Relaxed structures: P-6m2 WN(10-12) on Pm-3m PrMg(100)

2 cells of WN(10-12) on 2 of PrMg(100), with [10-1-1] along [011]; the film is strained by −2.8% and −3.2% in the plane and +3.4% along its normal. The learned potential PET-MAD placed the film on the substrate, for up to three pairs of terminations. DFT then relaxed up to 6 Å on each side of the interface, with the rest of the substrate held and the rest of the film rigid, and the same atoms of each slab alone.

The interface (6 Mg, 20 N, 6 Pr and 20 W atoms), relaxed in r2SCAN+rVV10:
52
Lattice="3.9095 3.9095 0 -3.9095 3.9095 0 0 0 36" pbc="T T F"
Pr -0.004 3.908 6.512
Pr 3.906 3.908 6.512
Mg 1.954 1.954 8.393
Mg 1.953 5.864 8.393
Pr -0.004 3.911 10.397
Pr 3.905 3.911 10.397
Mg 1.726 5.633 12.469
Mg -1.682 6.135 12.474
Pr -0.321 3.578 14.335
Pr -3.48 4.326 14.503
Mg 1.56 5.455 15.89
Mg -1.446 6.359 16.079
W -0.028 1.95 17.469
W -1.937 3.862 17.47
N 0.082 3.959 18.34
N -1.867 5.922 18.269
W -0.429 7.354 18.708
W 1.515 5.39 18.771
N -0.449 1.456 19.6
N -2.418 3.425 19.602
W 1.012 2.929 19.948
W -0.947 4.888 19.948
N 0.978 4.854 20.847
N -0.967 6.818 20.818
W -1.455 2.419 21.284
W -3.414 4.373 21.291
N 0.504 2.423 22.117
N -1.454 4.379 22.116
W 1.986 3.9 22.531
W 0.024 5.862 22.532
N 1.963 5.839 23.429
N 0.008 7.794 23.429
W -0.474 3.401 23.849
W -2.429 5.355 23.849
N 1.481 3.402 24.715
N -0.474 5.356 24.715
W -0.952 0.97 25.14
W -2.906 2.925 25.14
N -0.962 2.915 26.038
N -2.917 4.869 26.038
W 0.49 4.367 26.373
W -1.465 6.322 26.373
N 2.453 4.375 27.186
N 0.499 6.33 27.186
W 0.028 1.954 27.741
W -1.927 3.909 27.741
N 0.013 3.895 28.38
N -1.942 5.849 28.38
W 1.44 5.324 28.834
W -0.515 7.279 28.834
N -0.67 1.262 29.572
N -2.624 3.217 29.572

The strained slab of P-6m2 WN(10-12) alone (20 N and 20 W atoms), relaxed in r2SCAN+rVV10:
40
Lattice="3.9095 3.9095 0 -3.9095 3.9095 0 0 0 25.6" pbc="T T F"
W 0.051 1.952 6.816
W -1.904 3.906 6.816
N 0.125 3.983 7.528
N -1.829 5.938 7.528
W 1.538 5.397 7.9
W -0.416 7.352 7.9
N -0.447 1.456 8.754
N -2.402 3.411 8.754
W 1.044 2.947 9.194
W -0.91 4.902 9.194
N 1.034 4.892 10.059
N -0.92 6.847 10.059
W -1.412 2.446 10.471
W -3.366 4.401 10.471
N 0.546 2.449 11.288
N -1.409 4.403 11.288
W 2.021 3.925 11.769
W 0.066 5.879 11.769
N -1.892 1.967 12.632
N -3.846 3.922 12.632
W -0.419 3.438 13.052
W -2.374 5.393 13.052
N 1.536 3.439 13.917
N -0.419 5.394 13.917
W -0.897 1.008 14.342
W -2.851 2.962 14.342
N -0.907 2.952 15.241
N -2.862 4.907 15.241
W 0.545 4.404 15.576
W -1.41 6.359 15.576
N 2.508 4.412 16.389
N 0.554 6.367 16.389
W 0.083 1.991 16.943
W -1.872 3.946 16.943
N 0.068 3.932 17.582
N -1.887 5.887 17.582
W 1.495 5.361 18.036
W -0.46 7.316 18.036
N -0.615 1.3 18.774
N -2.569 3.255 18.774

The interface (6 Mg, 20 N, 6 Pr and 20 W atoms), relaxed in r2SCAN+rVV10:
52
Lattice="3.9095 3.9095 0 -3.9095 3.9095 0 0 0 38.4" pbc="T T F"
Mg -1.953 5.856 7.153
Mg 1.957 5.856 7.153
Pr 0 3.906 9.187
Pr 0 7.815 9.187
Mg -1.954 5.86 11.206
Mg 1.955 5.86 11.206
Pr -0.031 7.782 13.07
Pr 0.03 3.933 13.175
Mg -1.805 2.095 15.144
Mg -2.116 5.698 15.08
Pr -0.201 7.604 16.781
Pr 0.162 4.064 17.54
W -1.528 2.412 19.159
W 0.586 0.615 19.267
N 0.558 2.615 19.925
N -1.321 4.491 19.927
W 2.015 3.971 20.399
W 0.038 5.947 20.395
N -1.926 2.007 21.247
N 0.043 0.065 21.291
W -0.45 3.483 21.612
W 1.515 1.538 21.653
N 1.483 3.467 22.509
N -0.465 5.416 22.51
W -0.957 1.024 22.957
W -2.909 2.976 22.956
N 1.007 1.03 23.775
N -0.953 2.98 23.774
W 2.489 2.513 24.235
W 0.522 4.455 24.199
N 2.469 4.448 25.1
N 0.515 6.403 25.1
W 0.032 2.009 25.52
W -1.922 3.964 25.52
N 1.988 2.011 26.385
N 0.033 3.965 26.385
W 3.464 3.488 26.81
W 1.51 5.443 26.81
N -0.456 1.523 27.709
N -2.41 3.478 27.709
W 0.996 2.976 28.044
W -0.958 4.93 28.044
N 2.96 2.984 28.857
N 1.005 4.938 28.857
W 0.535 0.563 29.411
W -1.42 2.517 29.411
N 0.52 2.503 30.051
N -1.435 4.458 30.051
W 1.947 3.933 30.504
W -0.008 5.887 30.504
N 3.746 3.781 31.242
N 1.792 5.735 31.242
